Relaxed structures from a DFT study of one added water molecule (whole or as two hydroxyls) in amorphous In-Zn oxide (In:Zn = 1:2)

They can include metastable forms and reference structures, such as a clean host or a free molecule. Learned potentials proposed many of the starting structures, and made any amorphous part.

A periodic cell (H2In24O85Zn48), relaxed in r2SCAN:
159
Lattice="12.4378 0 0 0 12.4378 0 0 0 12.4378" pbc="T T T"
O 12.149 2.085 0.15
In 11.512 8.258 0.185
In 12.32 12.263 0.157
O 1.925 0.449 0.351
O 10.241 12.005 0.408
O 6.53 0.769 0.62
In 1.784 2.665 0.58
O 4.527 10.823 0.727
H 6.158 8.711 0.948
Zn 8.277 1.516 1.003
O 7.613 9.938 1.009
O 1.452 4.966 1.327
Zn 10.189 5.421 1.253
O 5.446 8.139 1.299
Zn 5.748 3.017 1.414
Zn 6.329 11.441 1.355
O 8.328 4.768 1.488
O 9.933 7.436 1.54
Zn 2.998 11.804 1.502
O 3.689 2.959 1.571
Zn 6.832 6.143 1.649
Zn 1.849 8.262 1.64
Zn 11.518 2.385 1.978
In 3.511 5.221 1.979
O 12.429 8.405 2.061
Zn 4.135 9.343 2.177
O 9.809 1.574 2.257
O 5.538 4.903 2.312
O 2.269 10.12 2.321
O 12.202 11.94 2.329
Zn 10.181 12.081 2.403
O 11.035 4.263 2.494
O 7.256 2.457 2.555
O 3.231 7.291 2.622
In 8.55 8.869 2.577
O 0.978 2.447 2.687
Zn 0.378 10.188 2.932
In 9.015 3.485 3.142
O 3.066 0.368 3.249
O 7.262 7.342 3.17
O 6.096 11.993 3.225
Zn 1.071 0.535 3.308
In 0.608 4.67 3.3
Zn 11.232 7.493 3.294
O 9.163 10.768 3.363
H 2.933 7.409 3.599
In 3.239 2.498 3.662
Zn 6.444 1.413 3.933
O 2.721 4.603 3.89
Zn 4.427 11.589 4.04
Zn 5.656 7.866 4.054
O 4.697 9.502 4.071
Zn 6.048 4.604 4.17
O 9.665 7.945 4.28
O 12.309 6.371 4.37
O 5.197 2.834 4.467
O 8.012 4.786 4.545
Zn 7.343 11.279 4.516
O 11.889 9.688 4.597
O 9.965 2.614 4.87
Zn 8.276 6.718 4.851
O 5.277 6.266 5.086
O 2.575 7.608 5.058
O 0.555 0.522 5.169
In 9.832 9.832 5.234
Zn 11.781 2.083 5.317
O 0.248 3.862 5.267
Zn 3.325 5.838 5.341
Zn 0.758 8.32 5.347
O 7.616 9.573 5.253
O 7.311 0.562 5.467
Zn 9.17 1.04 5.585
O 2.862 2.087 5.741
Zn 12.26 11.288 5.83
In 3.527 9.341 5.872
O 3.986 11.526 5.891
O 10.201 11.878 5.95
Zn 2.366 0.215 6.048
Zn 8.386 3.791 6.15
O 1.557 10.204 6.071
In 11.776 5.511 6.29
Zn 4.714 2.898 6.383
In 1.644 3.422 6.81
O 7.779 7.018 6.777
O 6.418 4.068 6.89
O 3.458 4.604 6.862
Zn 6.056 6.019 6.863
O 12.421 7.427 6.92
O 9.967 4.763 7.126
In 7.375 9.155 7.245
O 8.6 2.235 7.296
O 12.048 2.202 7.28
O 9.767 9.412 7.34
Zn 7.104 0.876 7.532
O 5.177 9.564 7.494
O 5.089 1.371 7.685
O 2.655 8.467 7.744
O 7.694 11.407 7.912
O 12.115 11.39 7.899
In 4.599 11.723 7.903
O 0.711 5.019 7.963
In 9.88 11.562 8.045
Zn 11.289 8.417 8.069
O 2.447 12.205 8.072
In 10.356 2.912 8.245
Zn 8.841 6.059 8.155
In 1.566 10.265 8.211
Zn 1.358 6.948 8.284
In 0.405 0.812 8.616
O 5.369 6.554 8.618
O 1.845 2.412 8.703
Zn 3.74 5.306 8.668
In 6.567 3.567 8.891
In 4.21 8.268 9.003
Zn 3.7 2.007 9.06
O 10.223 7.054 9.095
O 10.342 0.979 9.209
O 7.487 8.751 9.352
O 0.301 9.009 9.368
O 4.571 3.761 9.466
O 7.101 1.696 9.551
Zn 0.908 3.878 9.635
O 7.781 5.104 9.611
O 2.607 6.497 9.712
Zn 9.397 8.712 9.7
Zn 7.068 10.707 9.657
O 11.36 3.846 9.925
O 9.979 10.591 9.932
O 5.303 11.489 9.884
Zn 6.649 7.013 10.118
Zn 11.868 10.649 10.191
O 2.733 10.393 10.271
Zn 8.802 1.047 10.369
Zn 11.034 5.813 10.354
O 0.494 12.335 10.486
O 3.85 1.269 10.842
O 5.123 8.52 10.801
Zn 2.483 12.332 10.885
O 7.757 11.936 10.985
In 5.893 0.903 11.108
Zn 1.51 9.115 11.079
O 2.029 3.842 11.237
Zn 4.464 10.327 11.292
Zn 4.253 3.913 11.384
Zn 10.829 2.877 11.501
O 12.343 6.721 11.484
In 1.83 5.931 11.75
O 9.67 8.677 11.661
O 8.983 2.474 11.782
In 7.895 4.374 11.774
O 9.783 5.452 11.791
O 6.057 3.288 11.904
O 7.013 6.437 12.007
O 0.007 10.069 12.044
In 9.007 10.657 11.988
Zn 4.463 7.411 12.209
O 3.911 5.59 12.338
Zn 8.743 7.151 12.262
O 2.441 7.952 12.283

A periodic cell (H2In24O85Zn48), relaxed in HSE06:
159
Lattice="12.4378 0 0 0 12.4378 0 0 0 12.4378" pbc="T T T"
O 12.141 2.084 0.149
In 11.508 8.265 0.185
In 12.321 12.266 0.156
O 1.912 0.469 0.352
O 10.258 11.979 0.399
O 6.538 0.764 0.592
In 1.764 2.678 0.596
O 4.524 10.845 0.715
Zn 8.261 1.551 0.986
H 6.137 8.714 0.968
O 7.623 9.943 1.014
O 1.44 4.966 1.342
Zn 10.175 5.434 1.272
O 5.411 8.159 1.306
Zn 5.74 3.051 1.416
Zn 6.326 11.449 1.353
O 8.328 4.754 1.491
O 9.929 7.447 1.536
Zn 2.994 11.824 1.495
O 3.671 2.965 1.58
Zn 6.843 6.124 1.649
Zn 1.845 8.258 1.65
Zn 11.498 2.392 1.964
In 3.491 5.217 1.984
O 12.42 8.404 2.055
O 9.791 1.571 2.243
Zn 4.122 9.385 2.17
O 5.516 4.921 2.318
O 2.261 10.127 2.304
O 12.208 11.944 2.322
Zn 10.184 12.083 2.387
O 11.024 4.259 2.498
O 7.248 2.469 2.551
O 3.22 7.281 2.642
In 8.55 8.875 2.576
O 0.96 2.451 2.688
Zn 0.365 10.187 2.917
In 9.015 3.473 3.147
O 3.068 0.377 3.249
O 7.252 7.359 3.152
O 6.09 11.986 3.229
Zn 1.07 0.545 3.308
In 0.597 4.656 3.307
Zn 11.243 7.509 3.318
O 9.175 10.762 3.357
H 2.923 7.401 3.608
In 3.241 2.501 3.665
Zn 6.445 1.41 3.923
O 2.71 4.593 3.886
Zn 5.585 7.815 3.972
Zn 4.424 11.586 4.049
O 4.679 9.49 4.072
Zn 6.052 4.59 4.163
O 9.653 7.958 4.263
O 12.286 6.339 4.376
O 5.191 2.826 4.464
O 8.018 4.779 4.541
Zn 7.366 11.293 4.507
O 11.897 9.678 4.6
Zn 8.26 6.728 4.834
O 9.975 2.598 4.857
O 5.277 6.248 5.079
O 2.583 7.604 5.083
O 0.564 0.509 5.17
In 9.84 9.833 5.231
Zn 11.796 2.084 5.329
O 0.266 3.854 5.281
Zn 3.33 5.823 5.336
O 7.651 9.602 5.271
Zn 0.77 8.325 5.384
O 7.326 0.576 5.453
Zn 9.184 1.034 5.6
O 2.86 2.091 5.736
Zn 12.269 11.281 5.84
In 3.526 9.338 5.874
O 3.976 11.511 5.898
O 10.212 11.867 5.959
Zn 2.372 0.222 6.05
O 1.557 10.178 6.096
Zn 8.403 3.794 6.153
In 11.796 5.494 6.298
Zn 4.721 2.894 6.382
In 1.659 3.416 6.816
O 7.782 7.018 6.77
O 6.433 4.059 6.911
O 3.463 4.594 6.866
Zn 6.069 6.01 6.853
O 12.427 7.403 6.933
O 9.99 4.758 7.131
In 7.397 9.155 7.234
O 8.62 2.236 7.299
O 12.056 2.188 7.292
O 9.784 9.41 7.334
Zn 7.111 0.886 7.521
O 5.193 9.57 7.475
O 5.089 1.353 7.679
O 2.679 8.479 7.773
O 7.719 11.42 7.901
O 12.128 11.393 7.909
In 4.589 11.723 7.9
O 0.725 5.003 7.952
In 9.894 11.553 8.045
Zn 8.857 6.06 8.148
Zn 11.296 8.407 8.071
O 2.449 12.192 8.071
In 10.371 2.902 8.24
In 1.575 10.262 8.224
Zn 1.37 6.946 8.293
In 0.414 0.803 8.616
O 5.368 6.55 8.609
O 1.848 2.401 8.701
Zn 3.743 5.303 8.673
In 6.565 3.58 8.908
In 4.266 8.282 8.969
Zn 3.709 2.01 9.067
O 10.219 7.062 9.105
O 10.332 0.98 9.201
O 7.479 8.749 9.331
O 0.308 9.019 9.366
O 4.579 3.761 9.479
O 7.083 1.71 9.556
Zn 0.911 3.868 9.633
O 7.774 5.112 9.614
Zn 7.079 10.719 9.627
O 2.584 6.459 9.722
Zn 9.385 8.719 9.703
O 11.357 3.846 9.914
O 9.978 10.59 9.925
O 5.306 11.476 9.863
Zn 6.65 7.003 10.119
Zn 11.865 10.65 10.195
O 2.723 10.414 10.29
Zn 8.789 1.05 10.355
Zn 11.027 5.816 10.368
O 0.48 12.348 10.488
O 3.87 1.249 10.832
O 5.105 8.507 10.79
Zn 2.47 12.346 10.891
O 7.762 11.925 10.975
In 5.895 0.881 11.094
Zn 1.512 9.123 11.085
O 2.01 3.841 11.258
Zn 4.462 10.322 11.279
Zn 4.261 3.929 11.394
Zn 10.831 2.867 11.482
O 12.336 6.72 11.507
O 9.673 8.693 11.665
O 8.979 2.487 11.761
In 7.902 4.387 11.777
O 9.779 5.45 11.802
In 1.819 5.927 11.754
O 6.069 3.324 11.919
O 7.026 6.447 12.014
O 0.005 10.066 12.045
In 9.003 10.661 11.989
Zn 4.436 7.42 12.214
Zn 8.759 7.157 12.263
O 2.422 7.943 12.29
O 3.889 5.594 12.353

A periodic cell (H2In24O85Zn48), relaxed in r2SCAN:
159
Lattice="12.4378 0 0 0 12.4378 0 0 0 12.4378" pbc="T T T"
O 12.428 1.905 0.111
In 2.275 2.219 0.114
O 11.975 4.486 0.128
Zn 4.947 7.339 0.074
In 12.385 12.186 0.141
O 2.088 0.087 0.212
In 11.49 8.244 0.195
O 10.271 12.084 0.428
O 6.546 0.839 0.704
O 4.603 10.684 0.871
Zn 8.428 1.542 1.028
O 7.675 10.016 1.036
Zn 10.255 5.394 1.225
Zn 6.383 11.463 1.402
O 3.734 2.945 1.488
Zn 5.865 2.876 1.472
O 8.469 4.63 1.457
O 9.884 7.41 1.547
Zn 2.938 11.582 1.61
O 1.665 5.914 1.655
Zn 7.061 5.919 1.83
Zn 1.811 7.929 1.764
Zn 11.738 2.515 1.874
In 3.684 5.266 1.958
O 4.444 7.407 1.983
O 12.349 8.392 2.088
Zn 4.074 9.303 2.214
O 10.042 1.648 2.291
O 5.656 4.73 2.349
O 12.295 11.882 2.311
O 2.218 9.884 2.383
Zn 10.281 12.122 2.42
O 7.433 2.38 2.634
O 11.103 4.327 2.643
In 8.536 8.938 2.598
O 1.114 2.56 2.702
Zn 0.361 10.116 2.965
O 7.22 7.395 3.089
In 9.15 3.478 3.198
Zn 11.122 7.378 3.221
O 3.041 0.307 3.254
Zn 1.027 0.62 3.284
In 0.714 4.783 3.302
O 6.161 12.025 3.269
O 9.256 10.81 3.395
In 3.199 2.498 3.605
O 2.828 4.637 3.838
Zn 5.421 7.702 3.778
Zn 6.48 1.42 3.981
Zn 4.476 11.592 4.041
O 4.747 9.534 4.081
Zn 6.039 4.538 4.281
O 9.634 7.966 4.271
O 5.161 2.762 4.446
O 12.292 6.438 4.389
O 8.036 4.843 4.499
Zn 7.335 11.29 4.586
O 11.994 9.7 4.726
Zn 8.173 6.806 4.841
O 9.924 2.649 5.043
O 5.261 6.249 5.039
O 2.591 7.701 4.976
O 0.489 0.621 5.121
Zn 0.735 8.143 5.175
Zn 11.812 2.19 5.322
O 0.298 3.951 5.281
Zn 3.298 5.932 5.294
O 7.695 9.633 5.327
In 9.891 9.818 5.258
Zn 9.251 0.94 5.394
O 7.388 0.612 5.532
O 2.835 2.071 5.757
Zn 12.297 11.366 5.827
Zn 2.44 0.158 5.942
In 3.547 9.409 5.851
O 4.208 11.627 5.932
O 10.234 11.872 5.963
Zn 8.407 3.873 6.115
O 1.774 10.655 6.089
In 11.779 5.556 6.319
Zn 4.663 2.898 6.366
In 1.646 3.446 6.848
O 6.305 4.164 6.778
O 3.411 4.662 6.83
Zn 5.986 6.12 6.849
O 7.73 7.081 6.777
O 0.001 7.482 6.895
O 9.966 4.843 7.12
O 12.07 2.279 7.307
In 7.328 9.209 7.294
O 9.782 9.456 7.373
O 8.391 2.561 7.538
Zn 7.159 0.927 7.551
O 5.18 9.65 7.643
O 2.665 8.544 7.677
O 5.121 1.463 7.766
O 12.159 11.444 7.888
O 0.716 5.09 7.992
O 7.666 11.47 7.98
In 9.879 11.576 8.05
In 4.678 11.78 7.969
Zn 8.807 6.13 8.131
Zn 11.316 8.469 8.056
In 10.333 2.962 8.231
Zn 1.385 7.024 8.232
In 1.604 10.331 8.193
O 2.581 12.248 8.392
In 0.402 0.872 8.643
Zn 3.799 5.366 8.61
O 5.32 6.696 8.59
In 6.679 3.551 8.735
O 1.845 2.496 8.793
O 10.21 7.118 9.047
O 10.312 1 9.133
Zn 3.721 2.108 9.123
In 4.112 8.369 9.142
O 0.344 9.041 9.339
O 7.483 8.821 9.4
O 4.669 3.842 9.461
O 7.694 5.209 9.612
O 7.089 1.742 9.66
Zn 0.854 3.987 9.656
O 2.657 6.589 9.659
Zn 9.396 8.751 9.719
Zn 7.054 10.779 9.741
O 11.289 3.875 9.895
O 9.98 10.632 9.944
Zn 6.624 7.059 10.099
Zn 11.871 10.649 10.14
O 5.268 11.583 10.065
O 2.893 10.177 10.22
Zn 10.933 5.833 10.276
Zn 8.83 1.096 10.39
O 0.541 12.285 10.445
Zn 2.596 12.182 10.62
O 5.175 8.433 10.948
O 3.754 1.424 10.984
Zn 1.505 9.183 11.142
O 7.786 11.995 11.054
In 5.897 0.969 11.189
Zn 4.708 4.184 11.332
O 1.748 4.003 11.412
Zn 4.539 10.237 11.432
O 12.338 6.685 11.474
Zn 11.036 2.869 11.573
In 8.02 4.379 11.725
O 9.671 5.685 11.746
In 2.023 6.14 11.687
O 9.657 8.714 11.685
O 9.149 2.49 11.806
O 6.241 3.284 11.977
O 12.387 10.056 12.013
In 9.06 10.71 12.018
H 12.05 5.447 12.168
O 6.884 6.499 12.179
H 0.462 4.161 12.307
O 4.003 5.607 12.286
Zn 8.609 7.279 12.331
O 2.428 8.074 12.353

A periodic cell (H2In24O85Zn48), relaxed in HSE06:
159
Lattice="12.4378 0 0 0 12.4378 0 0 0 12.4378" pbc="T T T"
O 12.435 1.908 0.123
In 2.278 2.221 0.091
O 11.974 4.485 0.124
Zn 4.93 7.325 0.064
In 12.396 12.19 0.145
O 2.086 0.104 0.212
In 11.488 8.256 0.185
O 10.302 12.05 0.421
O 6.537 0.841 0.688
O 4.603 10.681 0.87
Zn 8.405 1.577 1.021
O 7.702 10.036 1.047
Zn 10.243 5.403 1.236
Zn 6.377 11.467 1.404
O 3.697 2.945 1.487
Zn 5.852 2.897 1.47
O 8.463 4.635 1.461
O 9.886 7.421 1.544
Zn 2.94 11.588 1.603
O 1.654 5.904 1.675
Zn 1.794 7.92 1.743
Zn 7.045 5.921 1.822
Zn 11.734 2.515 1.882
In 3.661 5.264 1.952
O 4.428 7.407 1.977
O 12.338 8.395 2.071
Zn 4.065 9.303 2.216
O 10.024 1.646 2.278
O 5.63 4.743 2.343
O 12.304 11.887 2.312
O 2.214 9.881 2.363
Zn 10.287 12.117 2.404
O 7.423 2.397 2.631
O 11.097 4.328 2.643
In 8.54 8.941 2.595
O 1.081 2.563 2.772
Zn 0.36 10.113 2.955
O 7.219 7.408 3.077
In 9.151 3.474 3.195
Zn 11.128 7.399 3.233
O 3.043 0.311 3.253
Zn 1.031 0.614 3.306
In 0.705 4.78 3.318
O 6.157 12.018 3.277
O 9.253 10.81 3.402
In 3.185 2.502 3.608
O 2.821 4.635 3.831
Zn 5.414 7.696 3.766
Zn 6.479 1.418 3.972
O 4.722 9.523 4.089
Zn 4.478 11.587 4.056
Zn 6.04 4.532 4.266
O 9.622 7.981 4.259
O 5.15 2.757 4.433
O 12.273 6.424 4.4
O 8.04 4.833 4.498
Zn 7.371 11.304 4.573
O 11.984 9.688 4.718
Zn 8.169 6.806 4.828
O 9.939 2.642 5.03
O 5.271 6.244 5.034
O 2.584 7.694 5.012
O 0.497 0.609 5.145
Zn 0.724 8.13 5.191
Zn 11.837 2.2 5.338
O 0.314 3.96 5.305
Zn 3.312 5.922 5.284
O 7.703 9.652 5.348
In 9.886 9.815 5.262
Zn 9.269 0.937 5.402
O 7.407 0.628 5.518
O 2.834 2.075 5.755
In 3.523 9.407 5.847
Zn 12.291 11.352 5.834
O 4.181 11.603 5.944
Zn 2.43 0.154 5.955
O 10.236 11.861 5.973
Zn 8.43 3.867 6.114
O 1.757 10.626 6.1
In 11.793 5.544 6.336
Zn 4.672 2.89 6.359
O 6.315 4.151 6.792
O 3.419 4.659 6.831
Zn 6.005 6.106 6.841
O 7.736 7.084 6.773
In 1.667 3.45 6.852
O 0.002 7.462 6.909
O 9.985 4.838 7.126
O 12.072 2.278 7.325
In 7.33 9.211 7.294
O 9.797 9.458 7.369
Zn 7.158 0.932 7.537
O 8.4 2.567 7.554
O 2.683 8.559 7.693
O 5.194 9.663 7.658
O 5.119 1.433 7.759
O 12.163 11.449 7.901
O 0.734 5.081 7.989
O 7.686 11.484 7.974
In 4.66 11.769 7.973
Zn 8.822 6.134 8.125
Zn 11.322 8.462 8.061
In 9.884 11.569 8.052
In 10.338 2.952 8.236
Zn 1.403 7.021 8.227
In 1.603 10.328 8.194
O 2.571 12.236 8.376
In 0.415 0.865 8.632
Zn 3.817 5.363 8.609
O 5.325 6.699 8.579
In 6.694 3.558 8.742
O 1.854 2.485 8.78
O 10.292 0.996 9.122
Zn 3.736 2.113 9.123
O 10.21 7.124 9.058
In 4.132 8.369 9.129
O 0.347 9.057 9.334
O 7.481 8.826 9.388
O 4.687 3.841 9.462
Zn 0.848 3.967 9.643
O 7.699 5.205 9.615
O 7.068 1.756 9.672
O 2.664 6.582 9.655
Zn 9.389 8.758 9.723
Zn 7.058 10.798 9.719
O 11.285 3.87 9.89
O 9.984 10.631 9.94
Zn 6.622 7.063 10.094
Zn 11.874 10.664 10.141
O 5.268 11.589 10.061
O 2.892 10.196 10.229
Zn 10.929 5.836 10.29
Zn 8.815 1.102 10.38
O 0.535 12.31 10.445
Zn 2.583 12.186 10.619
O 5.16 8.426 10.936
O 3.759 1.425 10.983
Zn 1.51 9.184 11.134
O 7.791 11.99 11.053
In 5.894 0.958 11.183
Zn 4.723 4.187 11.332
O 1.736 4 11.407
Zn 4.54 10.232 11.426
O 12.333 6.688 11.489
Zn 11.039 2.865 11.57
In 8.025 4.385 11.73
In 2.017 6.131 11.669
O 9.658 8.727 11.689
O 9.148 2.5 11.796
O 9.665 5.68 11.753
O 6.255 3.309 11.991
O 12.396 10.058 12.007
In 9.064 10.716 12.012
H 12.047 5.44 12.18
O 6.885 6.516 12.177
H 0.453 4.159 12.302
O 3.982 5.595 12.286
Zn 8.62 7.28 12.336
O 2.414 8.05 12.337
